Relaxed surfaces of BaYS2 (Fd-3m)

Miller indices refer to the conventional cell with roughly a = 11.8 Å. A slab's termination, or an adsorbate's site, needn't be the most stable one. Unless it was free, the lattice is the bulk crystal's, which may come from another functional.

A (100) slab (8 Ba, 16 S and 8 Y atoms), relaxed in r2SCAN:
32
Lattice="8.379 0 0 0 8.379 0 0 0 24.9984" pbc="T T F"
S 0.284 0 7.878
S 3.905 0 7.878
Ba 6.284 2.099 8.032
Ba 6.284 6.28 8.032
S 0.234 4.189 8.144
S 3.956 4.189 8.144
Y 2.095 2.118 8.316
Y 2.095 6.261 8.316
S 2.095 2.319 10.925
S 2.095 6.06 10.925
Ba 4.213 0 11.03
Ba 8.356 0 11.03
S 6.284 2.313 11.114
Y 4.224 4.189 11.061
Y 8.344 4.189 11.061
S 6.284 6.066 11.114
Y 6.284 2.13 13.938
S 4.408 4.189 13.884
S 8.161 4.189 13.884
Y 6.284 6.249 13.938
Ba 2.095 2.118 13.968
Ba 2.095 6.261 13.968
S 4.414 0 14.074
S 8.155 0 14.074
Y 4.213 0 16.682
Y 8.356 0 16.682
S 6.284 1.861 16.855
S 6.284 6.518 16.855
Ba 4.193 4.189 16.967
Ba 8.375 4.189 16.967
S 2.095 1.81 17.121
S 2.095 6.569 17.121

A (100) slab with S4Y2 beyond the crystal's formula (18 Ba, 40 S and 20 Y atoms), relaxed in r2SCAN:
78
Lattice="8.379 0 0 0 16.758 0 0 0 27.9608" pbc="T T F"
Ba 2.134 2.095 7.858
S 0.119 4.556 7.935
S 0.016 8.124 7.91
S 0.016 12.824 7.91
S 0.119 16.392 7.935
Ba 2.128 10.474 8.036
Ba 6.318 10.474 8.001
S 4.245 8.151 8.127
S 4.245 12.796 8.127
S 4.178 4.473 8.19
S 4.178 16.474 8.19
Y 6.313 6.23 8.282
Y 2.146 6.325 8.314
Y 2.146 14.623 8.314
Y 6.313 14.718 8.282
S 2.341 6.282 10.935
S 6.076 6.28 10.909
S 2.341 14.666 10.935
S 6.076 14.667 10.909
Y 4.218 0.053 10.99
Ba 8.365 0.051 11.019
S 2.323 2.095 11.043
Y 4.218 4.136 10.99
Ba 8.365 4.138 11.019
Y 4.208 8.429 11.014
Y 4.208 12.518 11.014
Ba 0.017 8.405 11.066
S 2.32 10.474 11.124
S 6.094 10.474 11.099
Ba 0.017 12.543 11.066
S 6.064 2.095 11.194
S 4.178 0.223 13.787
S 4.178 3.967 13.787
S 4.197 8.604 13.82
S 4.197 12.344 13.82
Y 6.291 10.474 13.944
Y 2.082 2.095 13.993
Y 6.277 2.095 14.017
Ba 2.095 6.284 13.98
Ba 6.284 6.284 13.98
Y 2.108 10.474 13.968
Ba 2.095 14.663 13.98
Ba 6.284 14.663 13.98
S 8.372 0.225 14.14
S 8.372 3.965 14.14
S 0.012 8.602 14.174
S 0.012 12.346 14.174
S 1.869 2.095 16.837
S 6.505 10.474 16.766
Ba 4.172 0.026 16.894
Y 8.36 0.05 16.947
S 6.474 2.095 16.862
Y 8.36 4.139 16.947
Ba 4.172 4.164 16.894
Ba 4.203 8.43 16.942
S 1.866 10.474 16.918
Ba 4.203 12.517 16.942
S 1.849 6.287 17.025
Y 8.35 8.432 16.971
Y 8.35 12.515 16.971
S 1.849 14.661 17.025
S 6.492 6.288 17.052
S 6.492 14.659 17.052
Y 2.044 6.244 19.647
Y 2.044 14.704 19.647
Y 6.256 6.339 19.679
Y 6.256 14.609 19.679
S 8.323 4.417 19.834
S 0.012 8.095 19.771
S 0.012 12.852 19.771
S 8.323 16.53 19.834
Ba 2.062 2.095 19.925
Ba 6.251 2.095 19.959
S 4.071 8.013 20.026
S 4.071 12.935 20.026
S 4.174 4.445 20.05
Ba 2.055 10.474 20.102
S 4.174 16.503 20.05

A (100) slab with Ba2S4 beyond the crystal's formula (16 Ba, 32 S and 14 Y atoms), relaxed in r2SCAN:
62
Lattice="11.8497 0 0 0 11.8497 0 0 0 24.9984" pbc="T T F"
S 8.771 0.369 7.768
S 5.721 8.686 7.841
Ba 5.832 0.028 7.873
S 11.452 3.015 7.898
Ba 11.796 5.961 7.933
S 3.121 6.086 7.892
Ba 8.994 9.071 7.925
Ba 2.728 2.821 7.992
S 5.948 3.175 8.138
S 8.642 5.86 8.149
Y 8.791 3.021 8.233
Y 5.871 5.935 8.3
S 0.205 8.924 8.295
S 2.885 11.601 8.313
Y 2.899 8.903 8.354
Ba 8.986 11.837 10.832
S 8.686 3.12 10.898
S 6.055 5.766 10.916
Ba 11.824 2.869 10.974
Y 5.865 2.951 11.038
Ba 2.922 5.853 11.035
Y 8.875 5.94 11.037
Ba 5.966 8.892 10.977
S 2.839 8.982 10.976
S 5.779 0.154 11.074
S 3.079 2.75 11.104
S 11.667 6.032 11.116
S 9.075 8.721 11.058
Y 0.021 8.862 11.056
S 0.22 11.607 11.134
Y 2.939 11.807 11.058
S 3.108 0.154 13.924
S 5.809 2.75 13.895
S 9.07 6.032 13.882
S 11.662 8.721 13.941
Y 8.866 8.862 13.942
S 8.667 11.607 13.864
Y 5.948 11.807 13.94
Ba 8.913 2.869 14.024
Y 3.023 2.951 13.961
Y 0.013 5.94 13.961
Ba 5.965 5.853 13.963
Ba 2.921 8.892 14.021
S 6.048 8.982 14.022
S 0.201 3.12 14.101
S 2.833 5.766 14.082
Ba 11.751 11.837 14.166
Y 5.988 8.903 16.644
Y 3.017 5.935 16.698
S 8.682 8.924 16.703
S 6.002 11.601 16.686
Y 0.096 3.021 16.765
S 0.245 5.86 16.849
S 2.939 3.175 16.86
Ba 6.16 2.821 17.006
Ba 3.055 0.028 17.126
S 9.285 3.015 17.1
Ba 8.941 5.961 17.065
S 5.767 6.086 17.106
Ba 11.743 9.071 17.073
S 0.117 0.369 17.23
S 3.166 8.686 17.158

A (100) slab with BaY beyond the crystal's formula (16 Ba, 30 S and 16 Y atoms), relaxed in r2SCAN:
62
Lattice="11.8497 0 0 0 11.8497 0 0 0 24.9984" pbc="T T F"
S 9.09 0.194 7.866
S 11.66 2.765 7.875
S 3.258 6.213 7.864
Ba 5.923 0.028 7.996
Ba 2.965 2.972 8.028
Ba 0.02 5.92 8.033
Ba 8.926 8.879 7.991
S 6.102 3.101 8.168
S 8.753 5.747 8.154
S 0.148 9.057 8.175
S 2.791 11.706 8.161
Y 8.892 2.97 8.321
Y 5.985 5.814 8.324
Y 2.859 8.939 8.335
Y 0.016 11.845 8.326
S 8.738 3.106 10.934
S 6.101 5.742 10.945
S 0.151 11.693 10.942
Ba 0.025 2.979 11.021
Ba 2.96 5.917 11.013
Ba 5.936 8.893 10.993
S 2.787 9.056 10.963
Ba 8.862 11.816 11.011
Y 2.986 0.025 11.06
S 5.764 0.148 11.106
S 3.12 2.809 11.11
Y 5.904 2.927 11.062
Y 8.921 5.942 11.053
S 11.704 6.075 11.118
S 9.043 8.719 11.098
Y 11.823 8.86 11.069
Y 5.902 0.025 13.938
S 3.123 0.148 13.892
S 5.767 2.809 13.888
Y 2.983 2.927 13.936
Y 11.816 5.942 13.945
S 9.033 6.075 13.88
S 11.694 8.719 13.9
Y 8.914 8.86 13.929
Ba 8.863 2.979 13.977
Ba 5.927 5.917 13.985
Ba 2.951 8.893 14.005
S 6.1 9.056 14.035
Ba 0.025 11.816 13.987
S 0.15 3.106 14.064
S 2.786 5.742 14.054
S 8.736 11.693 14.056
Y 11.845 2.97 16.677
Y 2.902 5.814 16.675
Y 6.029 8.939 16.663
Y 8.871 11.845 16.672
S 2.785 3.101 16.83
S 0.134 5.747 16.844
S 8.739 9.057 16.824
S 6.096 11.706 16.838
Ba 2.964 0.028 17.002
Ba 5.923 2.972 16.97
Ba 8.867 5.92 16.965
Ba 11.811 8.879 17.007
S 11.647 0.194 17.132
S 9.077 2.765 17.123
S 5.629 6.213 17.135

A (100) slab with Ba2 beyond the crystal's formula (22 Ba, 40 S and 20 Y atoms), relaxed in r2SCAN:
82
Lattice="8.379 0 0 0 16.758 0 0 0 33.5745" pbc="T T F"
Ba 0 2.123 8.207
Ba 2.086 6.268 10.749
Ba 6.293 6.268 10.749
S 4.189 8.656 10.702
S 4.189 12.292 10.702
S 4.189 0.224 10.767
S 4.189 3.965 10.77
Ba 2.085 14.679 10.751
Ba 6.294 14.679 10.751
S 0 0.282 10.896
S 0 3.909 10.902
S 0 8.618 10.93
S 0 12.329 10.93
Y 2.221 2.094 11.1
Y 6.158 2.094 11.1
Y 2.084 10.474 11.107
Y 6.295 10.474 11.107
S 1.866 10.474 13.73
S 6.513 10.474 13.73
S 1.864 2.094 13.753
S 6.515 2.094 13.753
Y 0 4.194 13.758
Y 0 8.335 13.796
Ba 4.189 8.352 13.849
Y 0 12.612 13.796
Ba 4.189 12.595 13.849
Y 0 16.753 13.757
Ba 4.189 4.201 13.878
S 1.878 6.279 13.902
S 6.501 6.279 13.902
S 1.878 14.669 13.902
S 6.501 14.669 13.902
Ba 4.189 16.746 13.877
S 0 4.419 16.59
S 0 8.15 16.605
S 0 12.797 16.605
S 0 16.528 16.589
Ba 2.095 2.095 16.787
Ba 6.284 2.095 16.787
Y 2.095 6.283 16.788
Y 6.284 6.283 16.788
Ba 2.095 10.474 16.787
Ba 6.284 10.474 16.787
Y 2.095 14.665 16.787
Y 6.284 14.665 16.787
S 4.189 4.419 16.986
S 4.189 8.15 16.969
S 4.189 12.797 16.969
S 4.189 16.528 16.985
Ba 0 4.201 19.698
S 2.311 6.279 19.673
S 6.068 6.279 19.673
Ba 0 8.352 19.725
Ba 0 12.596 19.725
S 2.311 14.669 19.673
S 6.068 14.669 19.673
Ba 0 16.747 19.696
S 2.325 2.095 19.821
S 6.054 2.095 19.821
Y 4.189 4.194 19.818
Y 4.189 8.336 19.778
S 2.324 10.474 19.844
S 6.055 10.474 19.844
Y 4.189 12.612 19.778
Y 4.189 16.753 19.817
Y 1.969 2.095 22.474
Y 6.41 2.095 22.474
Y 2.105 10.474 22.468
Y 6.274 10.474 22.468
S 4.189 8.618 22.645
S 4.189 12.33 22.644
S 4.189 0.281 22.672
S 4.189 3.907 22.679
S 0 0.225 22.804
S 0 3.966 22.807
Ba 2.104 6.269 22.823
Ba 6.275 6.269 22.823
Ba 2.104 14.679 22.826
Ba 6.275 14.679 22.826
S 0 8.656 22.872
S 0 12.292 22.873
Ba 4.189 2.067 25.368

A (100) slab with S4Y2 beyond the crystal's formula (6 Ba, 16 S and 8 Y atoms), relaxed in r2SCAN:
30
Lattice="8.379 0 0 0 8.379 0 0 0 24.9984" pbc="T T F"
Ba 0.069 4.22 7.839
S 6.402 1.794 7.921
S 6.403 6.642 7.919
S 2.126 1.855 8.204
S 2.127 6.575 8.226
Y 0.062 0.028 8.306
Y 4.241 0.028 8.261
S 3.982 0.033 10.915
S 0.221 0.03 10.958
Y 2.116 2.18 10.983
Ba 6.255 2.185 10.973
Ba 6.25 6.248 10.957
Y 2.11 6.274 11.018
S 0.226 4.225 11.051
S 3.945 4.227 11.208
S 2.057 2.34 13.791
S 2.059 6.058 13.948
Ba 0.036 0.034 14.041
Ba 4.099 0.03 14.025
Y 0.01 4.174 13.981
Y 4.105 4.168 14.015
S 6.254 6.064 14.041
S 6.252 2.303 14.084
Y 6.256 2.043 16.737
Y 6.256 6.222 16.692
S 4.429 4.159 16.795
S 8.089 4.157 16.772
S 4.491 8.261 17.078
S 8.021 8.261 17.08
Ba 2.064 6.215 17.16
